Relaxed point defects in MgLi2Ga4Te8 (P1)

Each is one defect in a periodic cell, named by the atoms that it adds and removes. Nearby atoms may have rearranged, and its site needn't be the most stable one. Unless it was free, the lattice is the bulk crystal's, which may come from another functional.

Ga in place of one Mg atom (Ga17Li8Mg3Te32, charge -1), relaxed in r2SCAN:
60
Lattice="0.0027 12.5899 0.0036 -12.5985 -0.0027 -0.0012 6.299 -6.2902 11.8377" pbc="T T T"
Li -6.194 0.049 0.099
Li -6.313 6.301 0.187
Ga -3.121 9.412 0.159
Te -11.235 1.532 1.262
Te -7.938 4.538 1.505
Te -10.979 8.018 1.467
Te -7.834 10.921 1.504
Te -4.549 1.66 1.596
Te -1.7 4.741 1.578
Te -4.637 7.874 1.628
Te -1.789 10.935 1.865
Ga -0.052 3.121 2.849
Li -9.516 0.053 2.871
Ga -6.256 3.097 2.958
Li -9.421 6.309 2.982
Ga -6.233 9.415 2.979
Ga 0.002 9.471 3.023
Te -4.781 -1.422 4.318
Te -1.54 1.46 4.296
Te -4.789 4.84 4.322
Te -1.478 7.699 4.293
Te -7.797 1.58 4.437
Te 1.523 4.616 4.365
Te 1.542 -1.57 4.491
Te -7.754 7.89 4.499
Ga 0.029 6.208 5.838
Mg -3.147 9.414 5.775
Ga 0.039 0.078 5.889
Mg -3.217 3.106 5.868
Ga -6.354 -0.055 5.955
Li -9.298 3.243 6.006
Ga -6.269 6.284 5.977
Li 3.226 -3.108 6.06
Te 1.545 7.72 7.35
Te -1.564 -1.448 7.379
Te 1.624 1.526 7.396
Te -1.533 4.767 7.423
Te -4.854 1.543 7.503
Te -4.748 7.854 7.488
Te -7.75 -1.527 7.602
Te -7.69 4.831 7.605
Li 0.024 -3.159 8.865
Ga -3.193 0.047 8.88
Ga 3.174 0.004 8.913
Ga -3.128 6.31 8.879
Ga 3.23 6.393 8.886
Li 0.112 3.167 8.993
Te 4.568 -4.258 10.064
Te -4.535 4.52 10.137
Te -4.689 -1.685 10.206
Te 4.666 1.732 10.284
Te -1.636 -4.736 10.381
Te 1.551 -1.451 10.383
Te -1.578 1.48 10.382
Te 1.801 4.799 10.455
Ga 5.782 5.982 11.379
Ga -3.224 -3.194 11.813
Ga 3.072 -3.05 11.819
Mg 6.266 -0.007 11.779
Ga -3.026 3.184 11.759

Ga in place of one Mg atom (Ga37Li18Mg8Te72, charge +1), relaxed in r2SCAN:
135
Lattice="-3.1458 15.7385 5.9237 -15.747 3.1459 5.9189 3.1519 3.1533 17.7596" pbc="T T T"
Ga -6.242 3.104 2.955
Te -1.58 1.433 4.314
Te -4.775 4.86 4.288
Te -1.56 7.746 4.291
Mg -3.229 9.409 5.845
Mg -3.237 3.128 5.856
Ga -6.305 6.257 5.937
Li -9.364 3.178 5.991
Li -9.369 9.48 6.031
Te -14.237 4.759 7.378
Te -1.584 4.825 7.412
Te -11.056 7.707 7.4
Te -1.591 11.128 7.427
Te -4.772 14.21 7.444
Te -7.719 4.744 7.52
Te -4.851 7.841 7.505
Te -7.666 11.092 7.53
Li 0.018 3.129 8.906
Ga -9.387 6.234 8.858
Ga -15.852 6.308 8.916
Ga -3.211 6.336 8.886
Li -12.58 9.413 8.906
Ga -9.386 12.551 8.859
Ga -3.167 12.652 8.913
Li -12.581 15.726 8.908
Te -4.691 4.605 10.225
Te -7.935 8.011 10.187
Te -4.698 10.931 10.196
Te -7.917 14.29 10.213
Te -10.922 4.724 10.369
Te -14.272 7.81 10.371
Te -1.676 7.852 10.38
Te -10.909 11.019 10.359
Te -14.327 14.197 10.38
Te -10.907 17.308 10.375
Mg -6.373 6.282 11.75
Ga -3.134 3.192 11.814
Ga -15.755 9.47 11.798
Ga -3.148 9.497 11.803
Mg -6.371 12.567 11.781
Ga -3.152 15.785 11.837
Li -12.518 6.324 11.921
Li 0.079 6.339 11.906
Ga -9.454 9.402 11.851
Li -12.537 12.644 11.886
Ga -9.444 15.7 11.863
Ga -15.774 15.808 11.86
Te -14.16 4.609 13.33
Te -1.526 4.612 13.342
Te -4.731 7.985 13.323
Te -14.156 10.892 13.294
Te -1.563 10.895 13.339
Te -4.729 14.269 13.349
Te -14.151 17.202 13.335
Te -8 4.701 13.403
Te -10.871 7.898 13.439
Te -7.999 10.984 13.421
Te -10.872 14.183 13.432
Te -7.998 17.284 13.432
Ga 0.089 3.056 14.75
Li -3.133 6.268 14.831
Ga -12.532 9.399 14.772
Ga 0.075 9.399 14.792
Ga -6.362 9.481 14.808
Li -15.711 12.557 14.823
Li -3.127 12.564 14.842
Ga -12.521 15.676 14.794
Ga -6.364 15.777 14.816
Li -15.714 18.844 14.839
Te -11.066 4.863 16.109
Te -7.864 7.748 16.126
Te -11.076 11.157 16.119
Te -7.854 14.039 16.131
Te -11.07 17.448 16.126
Te 1.609 4.764 16.215
Te -4.847 4.7 16.316
Te -1.405 7.808 16.291
Te -14.067 7.88 16.28
Te -4.822 10.977 16.316
Te -14.059 14.156 16.299
Te -1.456 14.172 16.288
Te -17.4 17.295 16.338
Te -4.817 17.287 16.308
Ga -12.602 6.256 17.741
Ga -6.321 6.351 17.734
Mg -9.512 9.435 17.665
Ga -6.299 12.633 17.725
Mg -9.512 15.717 17.682
Ga 0.017 6.234 17.848
Li -3.043 9.449 17.824
Ga -12.594 12.539 17.781
Ga -0.011 12.564 17.782
Li -3.071 15.764 17.826
Ga -12.601 18.843 17.774
Li -15.655 15.756 17.858
Te -4.712 7.751 19.243
Te -4.71 14.05 19.24
Te -7.923 4.835 19.271
Te -11.175 7.87 19.311
Te -7.879 11.126 19.256
Te -11.15 14.141 19.339
Te -1.391 17.318 19.342
Te -7.872 17.429 19.259
Te -1.423 4.73 19.395
Te 1.463 7.846 19.357
Te -14.028 11.037 19.371
Te -1.417 11.045 19.365
Te -14.012 17.339 19.366
Ga -9.544 6.386 20.7
Li -6.267 9.432 20.748
Ga -3.091 12.541 20.692
Ga -9.508 12.639 20.717
Li -6.277 15.714 20.748
Ga -15.675 18.837 20.7
Ga -9.516 18.931 20.721
Te -11.026 10.905 22.033
Te -1.603 14.304 22.026
Te -11.007 17.192 22.039
Te -14.22 14.304 22.064
Te -7.981 7.833 22.215
Te -4.611 11.036 22.225
Te -7.973 14.134 22.236
Te -4.606 17.337 22.207
Ga -9.47 9.484 23.59
Mg -12.655 12.584 23.615
Ga -3.135 15.71 23.638
Ga -9.451 15.793 23.639
Mg -12.667 18.862 23.585
Ga -0.05 18.872 23.644
Li -6.227 18.933 23.762
Te -11.021 14.29 25.186
Te -7.864 17.203 25.162
Te -14.289 17.301 25.26
Ga -12.671 15.784 26.647
Te -14.24 20.43 28.042

Mg in place of one Li atom (Ga36Li17Mg10Te72, charge +1), relaxed in r2SCAN:
135
Lattice="-3.1458 15.7385 5.9237 -15.747 3.1459 5.9189 3.1519 3.1533 17.7596" pbc="T T T"
Te -1.563 1.456 4.287
Te -4.772 4.858 4.288
Te -1.564 7.753 4.294
Mg -3.209 3.125 5.846
Mg -3.224 9.424 5.843
Ga -6.287 6.289 5.901
Ga -6.309 12.556 5.94
Mg -9.386 3.173 5.979
Li -9.368 9.498 6.004
Te -14.188 4.825 7.417
Te -1.585 4.837 7.414
Te -11.016 7.769 7.402
Te -1.576 11.136 7.419
Te -7.729 4.779 7.534
Te -4.861 7.841 7.506
Te -7.717 11.051 7.538
Te -4.852 14.145 7.5
Li 0.024 3.137 8.907
Ga -15.823 6.343 8.892
Ga -9.434 6.276 8.901
Ga -3.207 6.341 8.891
Li -12.585 9.434 8.922
Ga -9.388 12.545 8.866
Ga -3.221 12.64 8.89
Li -12.598 15.693 8.885
Te -4.702 4.618 10.22
Te -7.932 8.002 10.21
Te -4.706 10.899 10.207
Te -7.929 14.312 10.212
Te -10.885 17.285 10.339
Te -10.927 4.717 10.386
Te -14.279 7.844 10.387
Te -1.675 7.857 10.385
Te -10.911 11.027 10.378
Te -14.27 14.127 10.381
Te -1.682 14.138 10.396
Ga -3.151 3.196 11.81
Mg -6.365 6.28 11.777
Ga -15.753 9.493 11.807
Ga -3.153 9.497 11.81
Mg -6.364 12.571 11.764
Ga -15.771 15.759 11.767
Ga -3.155 15.793 11.814
Li -12.53 6.338 11.926
Li 0.073 6.339 11.92
Ga -9.46 9.41 11.867
Li -12.526 12.617 11.923
Ga -9.419 15.678 11.903
Te -14.164 4.608 13.322
Te -1.566 4.612 13.322
Te -4.731 7.989 13.336
Te -14.163 10.9 13.325
Te -1.563 10.903 13.328
Te -4.734 14.282 13.335
Te -8 4.705 13.424
Te -10.873 7.9 13.449
Te -7.997 11 13.416
Te -14.184 17.17 13.363
Te -7.993 17.3 13.433
Te -10.877 14.184 13.451
Ga 0.06 3.108 14.779
Li -3.125 6.284 14.825
Ga -12.54 9.396 14.787
Ga 0.065 9.403 14.788
Ga -6.363 9.494 14.805
Li -15.718 12.574 14.829
Li -3.127 12.577 14.828
Ga -12.492 15.676 14.838
Ga -6.356 15.78 14.819
Li -15.747 18.876 14.854
Te -11.078 4.864 16.123
Te 1.519 4.869 16.125
Te -7.863 7.757 16.118
Te -11.079 11.158 16.126
Te -7.856 14.051 16.134
Te -11.061 17.466 16.146
Te -4.822 4.7 16.3
Te -14.065 7.879 16.301
Te -1.465 7.88 16.296
Te -4.826 10.998 16.307
Te -14.061 14.177 16.307
Te -1.465 14.174 16.295
Te -4.823 17.298 16.306
Ga -6.306 6.346 17.697
Mg -9.517 9.429 17.674
Ga -6.296 12.646 17.725
Mg -9.505 15.717 17.698
Ga -12.61 6.253 17.771
Ga -0.004 6.267 17.77
Li -3.068 9.493 17.831
Ga -12.596 12.547 17.786
Ga -0.006 12.558 17.776
Li -15.676 15.777 17.848
Li -3.07 15.784 17.836
Ga -12.601 18.849 17.804
Te -7.875 4.825 19.232
Te -4.728 7.77 19.227
Te -7.884 11.138 19.247
Te -4.713 14.062 19.242
Te -11.146 7.849 19.335
Te 1.449 7.851 19.336
Te -11.149 14.145 19.343
Te -7.876 17.429 19.259
Te -1.431 4.759 19.361
Te -14.019 11.047 19.37
Te -1.421 11.053 19.368
Te -14.024 17.339 19.371
Te -1.419 17.346 19.371
Ga -9.529 6.303 20.678
Ga -3.072 6.297 20.657
Li -6.25 9.467 20.724
Ga -9.508 12.642 20.725
Ga -3.074 12.569 20.69
Ga -15.688 18.843 20.707
Ga -9.51 18.93 20.727
Li -6.274 15.727 20.753
Te -11.005 10.896 22.042
Te -14.223 14.308 22.05
Te -11.003 17.194 22.044
Te -1.623 14.314 22.057
Te -7.998 7.881 22.182
Te -4.611 11.05 22.212
Te -7.973 14.145 22.229
Te -4.611 17.327 22.217
Mg -12.671 12.575 23.6
Ga -9.453 15.79 23.645
Mg -12.677 18.855 23.586
Mg -0.084 18.877 23.603
Ga -9.484 9.519 23.681
Li -6.222 18.925 23.755
Te -11.028 14.276 25.171
Te -7.857 17.2 25.161
Te -14.3 17.294 25.259
Ga -12.672 15.775 26.633
Te -14.163 20.351 27.967

Li in place of one Mg atom (Ga36Li19Mg8Te72, charge -1), relaxed in r2SCAN:
135
Lattice="-3.1458 15.7385 5.9237 -15.747 3.1459 5.9189 3.1519 3.1533 17.7596" pbc="T T T"
Ga -6.233 3.098 2.931
Te -1.55 1.475 4.277
Te -4.782 4.858 4.293
Te -1.556 7.76 4.292
Mg -3.21 3.127 5.833
Mg -3.208 9.44 5.849
Ga -6.304 6.258 5.942
Li -9.383 3.19 5.993
Li -9.376 9.478 5.998
Ga -6.287 12.582 5.991
Te -14.212 4.809 7.374
Te -1.579 4.836 7.412
Te -11.009 7.758 7.401
Te -1.574 11.138 7.413
Te -7.728 4.753 7.526
Te -4.842 7.849 7.497
Te -7.738 11.038 7.527
Te -4.828 14.166 7.476
Ga -15.776 6.325 8.841
Ga -3.245 12.657 8.848
Li 0.027 3.135 8.91
Ga -9.398 6.252 8.861
Ga -3.209 6.343 8.885
Li -12.57 9.427 8.909
Ga -9.377 12.545 8.867
Li -12.575 15.721 8.911
Te -4.704 4.611 10.21
Te -7.932 7.999 10.217
Te -4.701 10.901 10.209
Te -7.922 14.31 10.21
Te -10.921 4.72 10.368
Te -1.67 7.848 10.39
Te -14.272 7.851 10.379
Te -10.911 11.03 10.38
Te -14.26 14.127 10.388
Te -1.682 14.139 10.373
Te -10.91 17.325 10.378
Ga -3.147 3.209 11.814
Mg -6.367 6.277 11.765
Ga -15.745 9.491 11.796
Ga -3.154 9.5 11.801
Mg -6.359 12.574 11.75
Ga -15.768 15.8 11.763
Ga -3.148 15.793 11.782
Li -12.525 6.334 11.909
Li 0.075 6.331 11.93
Ga -9.456 9.408 11.858
Li -12.52 12.628 11.923
Ga -9.453 15.701 11.856
Te -14.165 4.607 13.317
Te -1.564 4.606 13.333
Te -4.727 7.983 13.333
Te -14.164 10.906 13.324
Te -1.561 10.907 13.319
Te -4.725 14.283 13.326
Te -14.167 17.196 13.31
Te -7.997 4.697 13.417
Te -10.876 7.904 13.446
Te -7.99 10.998 13.413
Te -10.873 14.201 13.448
Te -7.991 17.292 13.417
Ga 0.09 3.141 14.834
Li -3.117 6.287 14.829
Ga -12.54 9.402 14.786
Ga 0.055 9.395 14.788
Ga -6.36 9.489 14.803
Li -15.73 12.582 14.822
Li -3.124 12.579 14.824
Ga -12.546 15.704 14.77
Ga -6.355 15.785 14.802
Li -15.745 18.88 14.798
Te -11.082 4.858 16.136
Te 1.548 4.861 16.148
Te -7.85 7.761 16.132
Te -11.077 11.155 16.134
Te -7.851 14.057 16.132
Te -11.079 17.447 16.135
Te -4.819 4.706 16.301
Te -14.058 7.878 16.3
Te -1.475 7.896 16.306
Te -4.824 11.002 16.304
Te -14.062 14.178 16.291
Te -1.464 14.174 16.298
Te -4.824 17.295 16.309
Ga 0.02 6.246 17.738
Ga -6.303 6.341 17.731
Mg -9.522 9.419 17.692
Ga -6.301 12.643 17.731
Mg -9.517 15.721 17.686
Ga -12.603 6.261 17.797
Li -3.078 9.491 17.844
Ga -12.614 12.555 17.779
Ga 0.003 12.559 17.782
Li -15.68 15.784 17.826
Li -3.069 15.785 17.846
Ga -12.607 18.85 17.777
Te -4.717 7.763 19.245
Te -4.712 14.054 19.247
Te -7.876 4.841 19.254
Te -1.425 4.766 19.348
Te -11.133 7.839 19.344
Te 1.449 7.845 19.335
Te -7.877 11.131 19.257
Te -11.139 14.138 19.335
Te -7.878 17.426 19.255
Te -14.017 11.045 19.374
Te -1.428 11.059 19.367
Te -14.027 17.344 19.364
Te -1.434 17.358 19.372
Ga -9.513 12.631 20.737
Ga -3.078 12.562 20.721
Ga -15.686 18.847 20.705
Ga -9.506 18.933 20.731
Ga -9.531 6.308 20.767
Li -6.28 9.425 20.76
Li -6.264 15.733 20.758
Te -14.226 14.301 22.05
Te -10.994 10.905 22.063
Te -1.635 14.311 22.074
Te -11.001 17.205 22.059
Te -7.982 7.857 22.227
Te -4.611 11.027 22.218
Te -7.969 14.151 22.224
Te -4.6 17.318 22.223
Mg -12.674 12.56 23.602
Mg -12.664 18.876 23.619
Li -0.073 18.867 23.593
Ga -9.473 9.467 23.688
Ga -9.447 15.79 23.652
Li -6.211 18.921 23.754
Te -11.031 14.276 25.167
Te -7.858 17.202 25.168
Te -14.298 17.296 25.266
Ga -12.653 15.791 26.647
Te -14.171 20.358 27.989
